Relaxed surfaces of AgCuAl2Se4 (I-4)

Miller indices refer to the conventional cell with roughly a = 5.8 Å, c = 10.9 Å. A slab's termination, or an adsorbate's site, needn't be the most stable one. Unless it was free, the lattice is the bulk crystal's, which may come from another functional.

A (101) slab (3 Ag, 6 Al, 3 Cu and 12 Se atoms), relaxed in r2SCAN with the first 10 atoms held:
24
Lattice="5.775 0 0 -2.8875 6.2419 0 0 0 28.9829" pbc="T T F"
Cu 2.888 2.453 11.543
Se 1.527 0.574 12.32
Al 0 4.906 12.823
Se -1.329 2.982 13.354
Al 0 1.117 14.103
Se 1.36 5.586 14.677
Ag 2.888 3.57 15.383
Se 1.329 1.569 16.061
Cu 0 6.023 16.663
Se -1.36 4.144 17.44
Se 1.428 3.095 7.202
Se -1.256 5.55 8.007
Al 2.497 1.441 8.365
Al 0.045 3.791 8.963
Se 4.356 1.95 9.691
Ag -2.674 6.124 10.11
Se 1.358 4.275 10.944
Al -0.001 2.241 17.938
Se 4.468 0.295 18.48
Al 2.964 4.703 19.316
Se 1.483 2.804 19.745
Ag 2.606 0.396 20.251
Cu -0.218 3.959 20.724
Se -1.972 5.143 21.476

A (110) slab (6 Ag, 12 Al, 6 Cu and 24 Se atoms), relaxed in r2SCAN:
48
Lattice="8.1671 0 0 0 11.0677 0 0 0 26.6507" pbc="T T F"
Se 3.495 9.856 6.834
Se 0.012 4.329 7.267
Cu 2.554 8.238 8.044
Se 6.329 7.462 8.78
Al 3.128 10.558 8.949
Se 2.319 1.784 8.972
Al 0.056 2.787 8.958
Al 7.922 5.809 9.056
Se 6.302 1.412 9.393
Se 1.991 6.668 9.585
Ag 0.484 0.104 9.748
Ag 4.677 5.854 9.758
Cu 5.987 8.057 11.04
Se 3.989 9.622 11.021
Cu 1.879 2.726 11.131
Se 8.051 4.217 11.116
Al 6.158 2.698 11.379
Se 4.089 3.968 11.403
Al 2.073 8.227 11.394
Se 8.139 9.42 11.49
Ag 4.056 0.076 13.132
Se 1.827 1.435 13.208
Se 5.965 6.955 13.216
Al 4.1 5.43 13.313
Al 8.15 10.964 13.338
Se 6.286 1.421 13.434
Se 2.257 6.969 13.443
Ag 0.027 5.61 13.518
Se 4.111 3.886 15.161
Se 8.162 9.502 15.248
Al 2.011 2.693 15.257
Al 6.092 8.232 15.271
Cu 2.204 8.26 15.52
Se 4.199 9.751 15.534
Cu 6.264 2.523 15.61
Se 0.094 4.088 15.63
Ag 7.573 0.321 16.892
Ag 3.6 5.638 16.902
Se 2.092 1.135 17.066
Se 5.948 6.946 17.257
Al 4.329 0.275 17.595
Al 0.955 5.024 17.702
Se 1.765 7.318 17.678
Al 4.028 8.321 17.693
Se 5.922 1.928 17.871
Cu 1.529 2.704 18.607
Se 4.071 9.862 19.383
Se 0.588 4.322 19.816

A (101) slab (3 Ag, 6 Al, 3 Cu and 12 Se atoms), relaxed in r2SCAN with the first 10 atoms held:
24
Lattice="5.775 0 0 -2.8875 6.2419 0 0 0 29.054" pbc="T T F"
Se 1.36 5.586 11.614
Ag 2.888 3.57 12.32
Se 1.329 1.569 12.998
Cu 0 6.023 13.6
Se -1.36 4.144 14.377
Al 0 2.235 14.88
Se 4.446 0.311 15.41
Al 2.888 4.688 16.16
Se 1.36 2.914 16.734
Ag 2.888 0.899 17.44
Se 1 4.106 7.626
Ag 2.833 5.657 8.049
Cu 2.552 2.95 8.967
Se 1.649 0.665 9.308
Al 0.108 4.888 9.665
Se -1.284 3.012 10.318
Al 0.006 1.096 11.043
Se -1.567 5.118 18.105
Cu 0.111 3.427 18.777
Se 4.521 1.5 19.425
Al 2.899 5.73 20.037
Al 2.473 1.857 20.523
Se 1.443 3.957 20.722
Se 1.512 0.145 21.723

A (102) slab (6 Ag, 12 Al, 6 Cu and 24 Se atoms), relaxed in r2SCAN with the first 16 atoms held:
48
Lattice="5.775 0 0 0 15.9968 0 0 0 24.6367" pbc="T T F"
Se 1.558 3.58 11.196
Al 2.888 1.573 11.309
Al 2.888 5.573 11.309
Cu 2.888 9.572 11.309
Se 1.329 11.458 11.311
Ag 2.888 13.571 11.309
Se 1.36 15.706 11.285
Se 1.527 7.543 11.443
Se 4.446 9.494 13.193
Se 4.217 1.375 13.309
Ag 0 3.488 13.307
Se 4.248 5.623 13.283
Al 0 7.487 13.307
Al 0 11.486 13.307
Cu 0 15.485 13.307
Se 4.415 13.456 13.441
Se 1.122 3.972 6.941
Se 1.713 7.764 6.934
Se 1.248 15.568 7.194
Se 1.391 11.616 7.419
Ag 2.323 1.833 7.828
Al 2.315 5.658 7.887
Cu 2.401 13.728 8.033
Al 2.491 9.667 8.061
Cu 0.309 3.51 9.115
Ag 0.215 7.533 9.103
Se 4.447 13.692 9.216
Al 0.092 15.69 9.193
Se 4.203 5.533 9.313
Al 5.75 11.734 9.344
Se 4.428 1.661 9.428
Se 4.389 9.686 9.397
Se 1.412 11.428 15.243
Se 1.562 15.367 15.194
Al 2.875 1.33 15.301
Se 1.382 7.4 15.264
Se 1.636 3.46 15.374
Cu 2.985 5.509 15.379
Al 2.946 13.334 15.41
Ag 3.325 9.487 15.623
Al 5.325 3.513 16.426
Cu 5.295 11.318 16.749
Al 5.348 7.519 16.778
Ag 5.317 15.149 16.785
Se 4.273 1.592 17.217
Se 4.355 5.44 17.379
Se 3.968 13.135 17.482
Se 4.583 9.335 17.892

A (211) slab (5 Ag, 10 Al, 5 Cu and 20 Se atoms), relaxed in r2SCAN with the first 16 atoms held:
40
Lattice="6.8774 0 0 -0.3965 10.6697 0 0 0 27.8002" pbc="T T F"
Cu 5.467 5.29 11.601
Se 3.19 6.054 12.069
Ag 4.453 1.473 12.23
Se 1.982 2.302 12.55
Al 3.042 8.325 12.859
Se 0.792 9.164 13.055
Al 2.028 4.508 13.488
Se 6.601 5.113 13.762
Cu 1.014 0.691 14.117
Se 5.615 1.455 14.584
Ag 6.481 7.544 14.745
Se 4.011 8.373 15.065
Al 5.467 3.727 15.374
Se 3.216 4.565 15.57
Al 4.056 10.58 16.003
Se 2.148 0.514 16.277
Se 4.094 0.75 7.154
Ag 6.296 0.128 8.025
Se 2.034 3.547 8.744
Al 4.036 2.338 8.853
Cu 3.281 10.446 9.272
Se 0.834 10.544 9.667
Se 6.17 6.868 9.823
Ag 1.5 5.729 10.155
Al 0.948 2.192 10.366
Se 5.59 3.114 10.458
Al 6.513 8.841 10.972
Se 4.246 9.686 11.291
Cu 3.205 6.737 16.726
Se 0.84 7.372 17.116
Al 0.249 9.614 17.174
Se 6.625 3.714 17.444
Ag 2.376 2.933 17.573
Se 5.158 10.473 18.121
Cu 5.138 2.222 18.5
Al 6.474 5.824 18.621
Se 4.254 6.649 18.894
Al 2.862 4.867 19.64
Se 3.379 2.63 19.943
Se 0.87 5.657 20.562
